Relaxed structures: Zn0.6875Mg0.3125S0.5625Te0.4375/Cd0.4375Mg0.5625Se on InP(110)

Each layer is strained to the substrate's lattice, and an alloy is one quasirandom cell.

Bulk Zn0.6875Mg0.3125S0.5625Te0.4375, strained in its (110) plane (5 Mg, 9 S, 7 Te and 11 Zn atoms), relaxed in r2SCAN+rVV10:
32
Lattice="8.3226 0 0 0 11.77 0 0 0 8.062" pbc="T T T"
Mg 8.316 5.679 0.866
S 6.289 10.451 0.94
Zn 4.13 11.666 0.885
Zn 0.038 0.052 1.007
S 2.1 4.288 0.962
S 6.226 4.313 1.006
Zn 4.17 5.57 1.015
S 2.037 10.496 0.988
Zn 6.413 2.868 2.842
Zn 6.232 9.047 2.847
Zn 2.101 9.066 2.824
S 0.03 1.521 2.92
Te 4.144 7.417 2.925
Te 0.024 7.487 2.941
Te 4.158 1.503 2.963
Zn 1.938 2.965 2.965
Zn 0.02 0.336 5.019
Te 6.326 4.251 5.034
Mg 3.973 5.626 5.006
Te 2.037 10.452 5.034
S 1.992 4.175 5.083
Te 6.288 10.45 5.091
Zn 4.146 0.17 5.217
Mg 0.182 5.906 5.188
S 0.089 1.468 7.14
Zn 2.064 2.821 7.117
Te 4.216 7.329 7.129
S 8.268 7.373 7.139
S 4.051 1.456 7.157
Zn 6.398 8.857 7.215
Mg 6.226 2.66 7.259
Mg 1.896 8.831 7.269

A superlattice of the two layers (14 Cd, 28 Mg, 18 S, 32 Se, 14 Te and 22 Zn atoms), relaxed in r2SCAN:
128
Lattice="8.3226 0 0 0 11.77 0 0 0 33.4932" pbc="T T T"
Mg 0.006 5.684 0.825
Zn 4.184 5.696 0.85
S 6.21 4.38 0.876
S 2.067 10.504 0.911
S 6.287 10.47 0.944
Zn 4.171 11.667 0.892
Zn 0.027 0.036 1.038
S 2.132 4.401 1.009
Zn 6.395 2.926 2.727
Zn 2.106 9.086 2.744
Te 4.167 7.469 2.796
Zn 6.264 9.073 2.831
S 0.029 1.581 2.885
Te 4.153 1.556 2.916
Te 0.039 7.505 2.891
Zn 1.945 3.03 2.96
Te 6.32 4.31 4.937
Mg 3.968 5.687 4.9
Zn 0.02 0.392 4.97
Te 2.034 10.492 4.963
Te 6.289 10.502 5.049
S 1.996 4.239 5.057
Zn 4.14 0.219 5.166
Mg 0.181 5.948 5.157
Te 4.193 7.379 7.049
S 0.078 1.531 7.081
S 4.05 1.511 7.105
Zn 2.061 2.879 7.078
S 8.261 7.419 7.103
Mg 6.215 2.73 7.176
Mg 1.877 8.896 7.217
Zn 6.385 8.898 7.154
Mg 8.291 5.736 8.9
Zn 4.13 11.722 8.892
Zn 0.029 0.101 8.996
S 2.083 4.356 8.964
S 6.206 4.373 8.996
Zn 4.152 5.64 9.02
S 2.032 10.544 9.006
S 6.284 10.492 8.951
Zn 6.393 2.935 10.839
Zn 2.096 9.103 10.844
S 0.019 1.587 10.899
Zn 1.937 3.025 10.943
Zn 6.232 9.09 10.86
Te 4.151 1.552 10.977
Te 0.021 7.526 10.995
Te 4.142 7.466 10.952
Zn 0.011 0.387 12.966
S 1.993 4.266 13.032
Te 6.305 4.35 13.022
Mg 3.957 5.714 13.072
Te 2.033 10.505 13.062
Te 6.283 10.494 13.105
Zn 4.147 0.223 13.243
Mg 0.18 5.943 13.26
S 0.084 1.595 15.016
Zn 2.058 2.903 15.001
S 4.055 1.603 15.119
Zn 6.384 8.806 15.144
Mg 6.236 2.759 15.23
Te 4.194 7.361 15.245
S 8.271 7.401 15.208
Mg 1.891 8.85 15.266
Cd 0.015 0.144 17.135
Se 2.084 4.256 17.094
Se 6.282 10.249 17.146
Cd 4.163 0.065 17.16
Cd 8.289 5.838 17.233
Se 6.211 4.211 17.335
Se 2.058 10.291 17.322
Mg 4.16 5.707 17.42
Cd 2.075 2.926 19.409
Cd 6.231 8.849 19.4
Se 4.221 1.392 19.463
Se 8.265 1.39 19.479
Mg 6.249 2.916 19.526
Se 4.171 7.182 19.503
Se 8.312 7.225 19.475
Cd 2.091 8.802 19.496
Se 6.242 4.339 21.642
Se 2.086 4.381 21.637
Mg 8.312 5.818 21.605
Se 2.088 10.329 21.636
Mg 8.305 11.747 21.615
Mg 4.181 11.76 21.598
Mg 4.178 5.833 21.667
Se 6.235 10.26 21.651
Se 4.166 1.455 23.691
Se 8.32 1.455 23.713
Mg 2.083 2.912 23.743
Se 8.266 7.273 23.696
Mg 6.242 2.918 23.77
Se 4.228 7.226 23.802
Cd 2.099 8.778 23.772
Mg 6.233 8.792 23.753
Cd 4.188 0.033 25.916
Se 2.137 4.299 25.893
Se 6.185 4.253 25.947
Mg 4.176 5.821 25.939
Cd 8.308 5.819 25.898
Se 6.248 10.165 25.904
Cd 8.304 0.038 25.95
Se 2.083 10.235 25.958
Mg 6.249 2.938 28.136
Se 0.002 7.199 28.143
Se 4.168 7.16 28.113
Se 4.227 1.407 28.167
Se 8.272 1.408 28.208
Cd 2.089 2.948 28.179
Cd 2.096 8.784 28.152
Cd 6.236 8.803 28.173
Se 6.247 4.313 30.289
Mg 4.183 5.819 30.278
Mg 8.313 5.813 30.27
Se 2.085 10.319 30.287
Mg 4.181 11.746 30.272
Mg 8.313 11.762 30.347
Se 2.087 4.367 30.422
Se 6.245 10.263 30.376
Se 8.259 7.294 32.343
Se 4.17 1.379 32.408
Mg 6.228 2.891 32.43
Se 4.237 7.239 32.402
Se 0.01 1.431 32.493
Mg 2.115 2.898 32.543
Cd 2.094 8.805 32.472
Mg 6.25 8.865 32.539
